Relaxed structures: Fm-3m LiF(100) on I41/amd HfSiO4(100)

5 cells of LiF(100) on 1 of HfSiO4(100), with [031] along [001]; the film is strained by +4.5% and −4.9% in the plane and +0.4% along its normal. The learned potential PET-MAD placed the film on the substrate, for up to three pairs of terminations. DFT then relaxed up to 6 Å on each side of the interface, with the rest of the substrate held and the rest of the film rigid, and the same atoms of each slab alone.

The interface (45 F, 12 Hf, 45 Li, 48 O and 12 Si atoms), relaxed in r2SCAN+rVV10:
162
Lattice="5.9625 0 0 0 6.557 0 0 0 50.4" pbc="T T F"
O 5.711 0.001 6.867
O 4.722 3.277 6.867
O 3.362 1.182 7.921
O 1.109 2.094 7.919
Si 5.926 3.277 7.924
O 1.108 4.462 7.918
O 3.361 5.371 7.919
Si 4.507 6.555 7.924
Hf 3.05 3.277 8.101
Hf 1.419 6.556 8.101
O 4.947 3.279 9.273
O 5.487 6.555 9.273
O 2.587 3.279 10.12
O 1.883 6.555 10.121
Hf 5.941 0 11.324
O 4.043 1.214 11.336
O 0.427 2.063 11.336
Si 1.5 3.277 11.333
Hf 4.493 3.279 11.324
O 0.428 4.492 11.337
O 4.044 5.342 11.336
Si 2.972 6.556 11.332
O 1.904 0 12.548
O 2.567 3.279 12.548
O 5.549 0 13.399
O 4.886 3.279 13.399
Hf 1.491 0 14.613
Si 4.472 0 14.613
O 3.395 1.213 14.613
O 1.077 2.065 14.613
Si 0 3.279 14.613
Hf 2.981 3.279 14.613
O 1.077 4.492 14.613
O 3.395 5.344 14.613
O 5.549 0 15.826
O 4.886 3.279 15.826
O 1.904 0 16.678
O 2.567 3.279 16.678
Hf 0 0 17.891
Si 2.981 0 17.891
O 4.058 1.213 17.891
O 0.414 2.065 17.891
Si 1.491 3.279 17.891
Hf 4.472 3.279 17.891
O 0.414 4.492 17.891
O 4.058 5.344 17.891
O 1.904 0 19.105
O 2.567 3.279 19.105
O 5.549 0 19.956
O 4.886 3.279 19.956
Hf 1.495 0.001 21.163
Si 4.481 0.002 21.178
O 3.404 1.214 21.163
O 1.067 2.064 21.162
Hf 2.976 3.277 21.163
Si 5.954 3.276 21.178
O 1.062 4.494 21.172
O 3.41 5.341 21.171
O 5.552 0.016 22.403
O 4.882 3.262 22.403
O 1.939 0.001 23.204
O 2.532 3.276 23.204
Hf 0.044 0.007 24.466
O 4.06 1.194 24.541
O 0.411 2.082 24.541
Si 1.5 3.299 24.463
Hf 4.428 3.27 24.466
O 0.378 4.481 24.503
O 4.094 5.353 24.502
Si 2.971 6.534 24.463
O 2.613 3.325 25.608
O 1.859 6.51 25.608
F 5.54 0.139 26.631
F 4.892 3.134 26.631
Li 3.823 0.8 27.249
Li 0.64 2.469 27.256
Li 2.785 3.684 27.416
Li 5.214 4.913 27.388
Li 1.682 6.136 27.414
F 2.236 1.64 27.689
F 1.005 4.329 27.655
F 3.462 5.499 27.655
F 4.076 0.984 29.513
Li 2.232 1.633 29.516
F 0.389 2.287 29.509
Li 1.041 4.256 29.527
Li 3.421 5.564 29.527
F 2.868 3.582 29.557
F 5.214 4.915 29.579
F 1.597 6.247 29.555
Li 5.808 0.331 29.687
Li 4.615 2.929 29.687
F 2.232 1.635 31.546
Li 2.822 3.603 31.548
Li 1.64 6.22 31.548
F 5.808 0.33 31.584
Li 4.006 0.964 31.563
Li 0.457 2.301 31.563
F 4.619 2.939 31.584
F 1.041 4.25 31.556
Li 5.212 4.91 31.557
F 3.423 5.576 31.557
Li 5.809 0.323 33.558
F 4.02 0.978 33.558
Li 2.232 1.634 33.558
F 0.443 2.29 33.558
Li 4.617 2.945 33.558
F 2.828 3.601 33.558
Li 1.039 4.257 33.558
F 5.213 4.912 33.558
Li 3.424 5.568 33.558
F 1.635 6.224 33.558
F 5.809 0.323 35.55
Li 4.02 0.978 35.55
F 2.232 1.634 35.55
Li 0.443 2.29 35.55
F 4.617 2.945 35.55
Li 2.828 3.601 35.55
F 1.039 4.257 35.55
Li 5.213 4.912 35.55
F 3.424 5.568 35.55
Li 1.635 6.224 35.55
Li 5.809 0.323 37.542
F 4.02 0.978 37.542
Li 2.232 1.634 37.542
F 0.443 2.29 37.542
Li 4.617 2.945 37.542
F 2.828 3.601 37.542
Li 1.039 4.257 37.542
F 5.213 4.912 37.542
Li 3.424 5.568 37.542
F 1.635 6.224 37.542
F 5.809 0.323 39.534
Li 4.02 0.978 39.534
F 2.232 1.634 39.534
Li 0.443 2.29 39.534
F 4.617 2.945 39.534
Li 2.828 3.601 39.534
F 1.039 4.257 39.534
Li 5.213 4.912 39.534
F 3.424 5.568 39.534
Li 1.635 6.224 39.534
Li 5.813 0.328 41.536
F 4.022 0.977 41.527
Li 2.235 1.639 41.536
F 0.444 2.289 41.527
Li 4.62 2.951 41.536
F 2.829 3.6 41.527
Li 1.043 4.262 41.536
F 5.214 4.912 41.527
Li 3.428 5.573 41.536
F 1.637 6.223 41.527
Li 4.022 0.977 43.475
Li 0.445 2.288 43.475
Li 2.83 3.6 43.475
Li 5.215 4.911 43.475
Li 1.637 6.223 43.475
F 5.812 0.323 43.557
F 2.234 1.635 43.557
F 4.619 2.946 43.557
F 1.042 4.257 43.557
F 3.427 5.569 43.557

The strained slab of Fm-3m LiF(100) alone (45 F and 45 Li atoms), relaxed in r2SCAN+rVV10:
90
Lattice="5.9625 0 0 0 6.557 0 0 0 30.24" pbc="T T F"
F 5.808 0.321 7.126
F 2.23 1.633 7.126
F 4.615 2.944 7.126
F 1.038 4.256 7.126
F 3.423 5.567 7.126
Li 4.018 0.974 7.186
Li 0.441 2.286 7.186
Li 2.826 3.597 7.186
Li 5.211 4.909 7.186
Li 1.633 6.22 7.186
Li 5.807 0.319 9.132
F 4.019 0.977 9.145
Li 2.229 1.631 9.132
F 0.441 2.289 9.145
Li 4.614 2.942 9.132
F 2.826 3.6 9.145
Li 1.037 4.253 9.132
F 5.211 4.911 9.145
Li 3.422 5.565 9.132
F 1.634 6.223 9.145
F 5.807 0.322 11.133
Li 4.018 0.975 11.135
F 2.23 1.633 11.133
Li 0.44 2.287 11.135
F 4.615 2.945 11.133
Li 2.825 3.598 11.135
F 1.037 4.256 11.133
Li 5.21 4.91 11.135
F 3.422 5.567 11.133
Li 1.633 6.221 11.135
Li 5.807 0.322 13.129
F 4.018 0.977 13.129
Li 2.229 1.633 13.129
F 0.441 2.289 13.129
Li 4.614 2.945 13.129
F 2.825 3.6 13.129
Li 1.037 4.256 13.129
F 5.21 4.912 13.129
Li 3.422 5.567 13.129
F 1.633 6.223 13.129
F 5.807 0.322 15.121
Li 4.018 0.977 15.121
F 2.229 1.633 15.121
Li 0.441 2.289 15.121
F 4.614 2.945 15.121
Li 2.825 3.6 15.121
F 1.037 4.256 15.121
Li 5.21 4.912 15.121
F 3.422 5.567 15.121
Li 1.633 6.223 15.121
Li 5.807 0.322 17.114
F 4.018 0.977 17.114
Li 2.229 1.633 17.114
F 0.441 2.289 17.114
Li 4.614 2.945 17.114
F 2.825 3.6 17.114
Li 1.037 4.256 17.114
F 5.21 4.912 17.114
Li 3.422 5.567 17.114
F 1.633 6.223 17.114
F 5.807 0.322 19.106
Li 4.018 0.977 19.106
F 2.229 1.633 19.106
Li 0.441 2.289 19.106
F 4.614 2.945 19.106
Li 2.825 3.6 19.106
F 1.037 4.256 19.106
Li 5.21 4.912 19.106
F 3.422 5.567 19.106
Li 1.633 6.223 19.106
Li 5.81 0.327 21.108
F 4.019 0.976 21.099
Li 2.233 1.638 21.108
F 0.442 2.288 21.099
Li 4.618 2.95 21.108
F 2.827 3.599 21.099
Li 1.04 4.261 21.108
F 5.212 4.911 21.099
Li 3.425 5.572 21.108
F 1.634 6.222 21.099
Li 4.02 0.976 23.046
Li 0.442 2.287 23.046
Li 2.827 3.599 23.046
Li 5.212 4.91 23.046
Li 1.635 6.222 23.046
F 5.809 0.322 23.128
F 2.232 1.634 23.128
F 4.617 2.945 23.128
F 1.04 4.256 23.128
F 3.425 5.568 23.128
